Relaxed point defects in Ta2Mo2C3 (C2/m)

Each is one defect in a periodic cell, named by the atoms that it adds and removes. Nearby atoms may have rearranged, and its site needn't be the most stable one. Unless it was free, the lattice is the bulk crystal's, which may come from another functional.

Cd in place of one Mo atom (C27CdMo17Ta18), relaxed in r2SCAN:
63
Lattice="0 -9.2873 0 -6.2353 4.6436 5.2366 -9.1759 0 -5.26" pbc="T T T"
Mo -8.15 -6.176 -3.328
Mo -8.149 -3.108 -3.328
Cd -8.702 0.003 -3.092
Mo -6.111 -4.641 -1.956
Mo -6.084 -7.728 -1.949
Mo -11.268 -6.167 -1.944
Mo -11.268 -3.115 -1.944
Mo -6.084 -1.555 -1.95
Mo -11.35 0.002 -1.913
C -2.309 -7.729 -1.315
C -7.407 -6.196 -1.306
C -12.546 -4.641 -1.287
C -2.28 -4.642 -1.286
C -7.407 -3.087 -1.306
C -12.561 -1.567 -1.293
C -2.309 -1.554 -1.315
C -12.561 1.572 -1.294
C -7.325 0.002 -1.241
Ta -3.742 -6.191 -0.694
Ta -8.878 -4.641 -0.724
Ta -14.002 -3.105 -0.676
Ta -3.742 -3.092 -0.694
Ta -14.001 0.002 -0.712
Ta -3.738 0.002 -0.683
Ta -14.003 3.11 -0.676
Ta -8.828 -1.547 -0.619
Ta -8.828 1.552 -0.619
C -5.115 -7.733 0.011
C -10.266 -6.187 -0.031
C -5.131 -4.641 -0.001
C -10.266 -3.095 -0.031
C -15.401 -1.55 -0.02
C -5.115 -1.55 0.011
C -10.237 0.002 -0.041
C -15.401 1.554 -0.02
Ta -1.417 -7.728 0.597
Ta -6.523 -6.181 0.649
Ta -6.523 -3.101 0.649
Ta -1.418 -1.555 0.597
Ta -11.694 -4.642 0.7
Ta -1.384 -4.641 0.681
Ta -11.651 -1.525 0.651
Ta -6.481 0.002 0.717
Ta -11.651 1.529 0.65
C -7.989 -4.641 1.234
C -2.844 -6.18 1.271
C -13.071 -3.064 1.264
C -2.844 -3.103 1.271
C -7.946 -1.544 1.298
C -13.126 0.002 1.251
C -2.838 0.002 1.277
C -7.945 1.548 1.298
C -13.071 3.069 1.264
Mo -4.117 -4.641 1.935
Mo -9.268 -3.088 1.899
Mo -4.116 -1.56 1.928
Mo -9.268 0.002 1.911
Mo -4.116 1.564 1.928
Mo -9.268 3.092 1.899
Mo -7.295 -4.641 3.259
Mo -7.227 -1.538 3.308
Mo -7.228 1.543 3.308
C -6.26 -4.641 5.15
